Relaxed structures from a DFT study of ClF3 adsorbed on bare NiAl(110)

They can include metastable forms and reference structures, such as a clean host or a free molecule. Learned potentials proposed many of the starting structures, and made any amorphous part.

A slab (Al32ClF3Ni32), relaxed in r2SCAN+rVV10 with the first 32 atoms held:
68
Lattice="11.4299 0 0 -5.7149 8.0822 0 0 0 27" pbc="T T F"
Al 1.429 0 5
Al 4.286 0 5
Al 7.144 0 5
Al 10.001 0 5
Ni 0 2.021 5
Ni 2.857 2.021 5
Ni 5.715 2.021 5
Ni 8.572 2.021 5
Al -1.429 4.041 5
Al 1.429 4.041 5
Al 4.286 4.041 5
Al 7.144 4.041 5
Ni -2.857 6.062 5
Ni 0 6.062 5
Ni 2.857 6.062 5
Ni 5.715 6.062 5
Ni 0 0 7.021
Ni 2.857 0 7.021
Ni 5.715 0 7.021
Ni 8.572 0 7.021
Al -1.429 2.021 7.021
Al 1.429 2.021 7.021
Al 4.286 2.021 7.021
Al 7.144 2.021 7.021
Ni -2.857 4.041 7.021
Ni 0 4.041 7.021
Ni 2.857 4.041 7.021
Ni 5.715 4.041 7.021
Al -4.286 6.062 7.021
Al -1.429 6.062 7.021
Al 1.429 6.062 7.021
Al 4.286 6.062 7.021
Al 1.43 0.027 9.001
Al 7.146 0.013 8.989
Ni 5.686 2.012 9.035
Ni 8.604 2.015 9.044
Al 7.142 4.027 9.016
Al -1.421 4.059 8.994
Al 1.431 4.05 8.997
Al 4.28 4.06 8.994
Ni 0.012 6.069 8.986
Ni 2.843 6.068 8.98
Ni -0.02 2.022 9.102
Ni 2.879 2.023 9.11
Ni -2.897 6.072 9.069
Ni 5.756 6.073 9.076
Al -1.437 8.075 9.061
Al 4.293 8.074 9.06
Ni -2.809 4.028 10.854
Ni 5.665 4.021 10.855
Ni 0.002 4.078 10.874
Ni 2.857 4.077 10.88
Ni -2.903 8.004 10.926
Ni 5.762 8.01 10.921
Ni 0.08 8.073 10.896
Ni 2.782 8.072 10.895
Al 7.145 2.044 11.102
Al 1.428 2.157 11.115
Al -1.388 6.071 11.11
Al 4.244 6.072 11.11
Al 1.431 6.052 11.158
Al 4.317 2.025 11.318
Al 9.976 2.028 11.32
Al 7.144 5.93 11.345
Cl 1.436 0.59 12.734
F 4.23 1.894 12.986
F 10.039 1.89 12.989
F 7.101 5.727 13.009

A slab (Al32ClF3Ni32), relaxed in r2SCAN+rVV10 with the first 32 atoms held:
68
Lattice="11.4299 0 0 -5.7149 8.0822 0 0 0 27" pbc="T T F"
Al 1.429 0 5
Al 4.286 0 5
Al 7.144 0 5
Al 10.001 0 5
Ni 0 2.021 5
Ni 2.857 2.021 5
Ni 5.715 2.021 5
Ni 8.572 2.021 5
Al -1.429 4.041 5
Al 1.429 4.041 5
Al 4.286 4.041 5
Al 7.144 4.041 5
Ni -2.857 6.062 5
Ni 0 6.062 5
Ni 2.857 6.062 5
Ni 5.715 6.062 5
Ni 0 0 7.021
Ni 2.857 0 7.021
Ni 5.715 0 7.021
Ni 8.572 0 7.021
Al -1.429 2.021 7.021
Al 1.429 2.021 7.021
Al 4.286 2.021 7.021
Al 7.144 2.021 7.021
Ni -2.857 4.041 7.021
Ni 0 4.041 7.021
Ni 2.857 4.041 7.021
Ni 5.715 4.041 7.021
Al -4.286 6.062 7.021
Al -1.429 6.062 7.021
Al 1.429 6.062 7.021
Al 4.286 6.062 7.021
Al 4.317 0.008 9.011
Al 7.143 0.001 9.023
Ni 0.006 1.999 9.029
Ni 8.584 2.009 9.002
Al -1.418 4.027 9.027
Al 1.415 4.043 8.994
Al 4.276 4.044 8.986
Al 7.148 4.033 9.012
Ni 2.845 6.062 8.971
Al -4.301 8.068 9.031
Al 4.288 8.075 9.013
Ni 2.853 2.014 9.079
Ni 5.703 2.028 9.084
Ni -2.84 6.051 9.133
Ni -0.031 6.071 9.099
Ni 5.731 6.059 9.06
Ni 2.852 4.057 10.85
Ni -2.802 7.959 10.796
Ni 11.35 0.025 10.931
Ni 0.037 4.006 10.914
Ni 5.666 4.023 10.871
Ni 8.568 3.987 10.901
Ni 0.052 8.031 10.936
Ni 2.88 8.074 10.901
Al 7.174 2.036 11.14
Al 1.468 6.023 11.119
Al 4.223 6.024 11.091
Al 1.415 2.039 11.17
Al 9.994 2.021 11.176
Al 4.231 2.055 11.244
Al 7.122 5.924 11.231
Al -1.396 5.942 11.388
F 2.711 1.474 12.387
F -4.694 6.962 12.556
Cl 5.656 1.153 12.933
F -1.603 6.319 13.015

A slab (Al32ClF3Ni32), relaxed in rev-vdW-DF2 with the first 32 atoms held:
68
Lattice="11.5225 0 0 -5.7612 8.1476 0 0 0 27.2187" pbc="T T F"
Al 1.441 0 5.04
Al 4.321 0 5.04
Al 7.202 0 5.04
Al 10.082 0 5.04
Ni 0 2.037 5.04
Ni 2.88 2.037 5.04
Ni 5.761 2.037 5.04
Ni 8.641 2.037 5.04
Al -1.441 4.074 5.04
Al 1.441 4.074 5.04
Al 4.321 4.074 5.04
Al 7.202 4.074 5.04
Ni -2.88 6.111 5.04
Ni 0 6.111 5.04
Ni 2.88 6.111 5.04
Ni 5.761 6.111 5.04
Ni 0 0 7.078
Ni 2.88 0 7.078
Ni 5.761 0 7.078
Ni 8.641 0 7.078
Al -1.441 2.037 7.078
Al 1.441 2.037 7.078
Al 4.321 2.037 7.078
Al 7.202 2.037 7.078
Ni -2.88 4.074 7.078
Ni 0 4.074 7.078
Ni 2.88 4.074 7.078
Ni 5.761 4.074 7.078
Al -4.321 6.111 7.078
Al -1.441 6.111 7.078
Al 1.441 6.111 7.078
Al 4.321 6.111 7.078
Al 1.436 0.034 9.112
Al 7.209 0.021 9.101
Al 10.097 0 9.132
Ni -0.005 2.05 9.136
Ni 2.87 2.035 9.076
Ni 5.755 2.036 9.06
Ni 8.668 2.036 9.087
Al 1.464 4.048 9.073
Al -1.43 4.09 9.066
Al 4.293 4.082 9.089
Al 7.185 4.063 9.116
Ni 0.023 6.123 9.052
Ni 2.87 6.119 9.069
Al -1.446 8.143 9.108
Ni -2.929 6.124 9.158
Ni 5.784 6.111 9.165
Ni -2.819 4.043 10.948
Ni 0.066 4.192 10.924
Ni 5.779 0.039 11.015
Ni 8.628 0.03 11.026
Ni 5.659 4.027 10.989
Ni 2.811 4.077 11.035
Ni -2.853 8.097 11.027
Ni 5.772 8.074 11.029
Al 4.269 2.041 11.176
Al 7.201 2.064 11.233
Al -1.398 6.12 11.207
Al 4.266 6.101 11.227
Al -1.411 2.056 11.336
Al 1.443 6.161 11.255
Al 7.193 5.96 11.423
Cl 1.528 0.673 12.738
Al 0.99 2.977 12.758
F -0.754 2.343 13.049
F 7.214 5.855 13.113
F 1.559 3.461 14.244

A slab (Al32ClF3Ni32), relaxed in vdW-DF2 with the first 32 atoms held:
68
Lattice="11.7522 0 0 -5.8761 8.3101 0 0 0 27.7614" pbc="T T F"
Al 1.469 0 5.141
Al 4.407 0 5.141
Al 7.346 0 5.141
Al 10.283 0 5.141
Ni 0 2.078 5.141
Ni 2.938 2.078 5.141
Ni 5.876 2.078 5.141
Ni 8.814 2.078 5.141
Al -1.469 4.155 5.141
Al 1.469 4.155 5.141
Al 4.407 4.155 5.141
Al 7.346 4.155 5.141
Ni -2.938 6.233 5.141
Ni 0 6.233 5.141
Ni 2.938 6.233 5.141
Ni 5.876 6.233 5.141
Ni 0 0 7.219
Ni 2.938 0 7.219
Ni 5.876 0 7.219
Ni 8.814 0 7.219
Al -1.469 2.078 7.219
Al 1.469 2.078 7.219
Al 4.407 2.078 7.219
Al 7.346 2.078 7.219
Ni -2.938 4.155 7.219
Ni 0 4.155 7.219
Ni 2.938 4.155 7.219
Ni 5.876 4.155 7.219
Al -4.407 6.233 7.219
Al -1.469 6.233 7.219
Al 1.469 6.233 7.219
Al 4.407 6.233 7.219
Al 10.243 0.003 9.237
Ni 5.888 2.096 9.235
Ni 8.822 2.1 9.244
Ni 2.915 6.243 9.224
Ni 0.026 6.251 9.219
Al 4.421 0.008 9.284
Al 7.355 0.032 9.286
Ni -0.022 2.075 9.321
Ni 2.947 2.084 9.261
Al 1.479 4.114 9.258
Al -1.452 4.176 9.284
Al 4.382 4.171 9.289
Al 7.35 4.164 9.313
Ni 5.891 6.219 9.3
Al 1.469 0.048 9.373
Ni -2.973 6.264 9.351
Ni 5.676 8.191 11.144
Ni 5.928 0.085 11.245
Ni -2.869 4.135 11.232
Ni 5.821 4.141 11.232
Ni 0.099 4.318 11.193
Ni 8.819 0.068 11.26
Ni 2.839 4.228 11.254
Ni -2.809 8.264 11.253
Al 4.369 2.142 11.417
Al -1.407 6.246 11.448
Al 7.375 2.132 11.505
Al 4.322 6.196 11.471
Al 1.478 6.342 11.483
Al -1.365 2.108 11.608
Al 7.333 6.167 11.675
Al 1.187 3.187 13.126
F -0.371 2.165 13.223
Cl 2.641 1.321 13.35
F -4.481 6.415 13.359
F 1.335 3.957 14.607
